Relaxed structures: Fm-3m Au(111) on P63/mmc Na3As(0001)

3 cells of Au(111) on 1 of Na3As(0001), with [11-2] along [11-20]; the film is strained by −0.5% and −0.5% in the plane and +0.7% along its normal. The learned potential PET-MAD placed the film on the substrate, for up to three pairs of terminations. DFT then relaxed up to 6 Å on each side of the interface, with the rest of the substrate held and the rest of the film rigid, and the same atoms of each slab alone.

The interface (5 As, 15 Au and 15 Na atoms), relaxed in r2SCAN+rVV10:
35
Lattice="5.0107 0 0 -2.5054 4.3394 0 0 0 46.08" pbc="T T F"
Na 0.002 2.894 6.717
As 2.506 1.444 8.146
Na -2.504 4.338 8.227
Na -0.006 2.888 9.714
Na 2.493 1.445 11.131
Na 0 0 12.651
As 0 2.893 12.651
Na 2.505 1.446 14.161
Na 0 2.893 15.605
Na 0 0 17.115
As 2.505 1.446 17.115
Na 0 2.893 18.625
Na 2.505 1.446 20.069
Na 0 0 21.579
As 0 2.893 21.579
Na 2.511 1.442 23.097
Na 0.006 2.888 24.523
As 2.527 1.418 26.079
Na -2.481 4.31 26.653
Na 0.026 2.858 27.344
Au 0.873 1.367 29.702
Au 3.332 2.841 29.701
Au 0.88 4.313 29.711
Au 2.552 1.422 32.14
Au 0.044 2.87 32.101
Au -2.453 4.316 32.13
Au 1.742 0.009 34.485
Au -0.764 1.456 34.485
Au 1.742 2.902 34.485
Au 3.414 0.004 36.875
Au 0.908 1.451 36.875
Au -1.597 2.897 36.875
Au 0.075 0.005 39.323
Au 2.58 1.452 39.323
Au 0.075 2.898 39.323

The slab of P63/mmc Na3As(0001) alone (5 As and 15 Na atoms), relaxed in r2SCAN+rVV10:
20
Lattice="5.0107 0 0 -2.5054 4.3394 0 0 0 34.56" pbc="T T F"
Na 0.002 2.894 6.89
As 2.506 1.444 8.319
Na -2.504 4.338 8.4
Na -0.006 2.888 9.887
Na 2.493 1.445 11.304
Na 0 0 12.823
As 0 2.893 12.823
Na 2.505 1.446 14.334
Na 0 2.893 15.778
Na 0 0 17.288
As 2.505 1.446 17.288
Na 0 2.893 18.798
Na 2.505 1.446 20.242
Na 0 0 21.752
As 0 2.893 21.752
Na 2.51 1.444 23.27
Na -0.006 2.886 24.683
Na 5.001 0.001 26.141
As 2.498 1.443 26.24
Na -0.001 2.904 27.67

The strained slab of Fm-3m Au(111) alone (15 Au atoms), relaxed in r2SCAN+rVV10:
15
Lattice="5.0107 0 0 -2.5054 4.3394 0 0 0 23.04" pbc="T T F"
Au 0.853 1.362 6.763
Au 3.358 2.808 6.763
Au 0.852 4.255 6.763
Au 2.538 1.381 9.169
Au 0.032 2.827 9.169
Au 2.538 4.274 9.169
Au -0.787 1.403 11.525
Au 1.718 2.85 11.525
Au -0.787 4.296 11.525
Au 0.885 1.399 13.914
Au -1.621 2.845 13.914
Au 0.885 4.292 13.914
Au 2.557 1.399 16.363
Au 0.051 2.846 16.363
Au -2.454 4.292 16.363
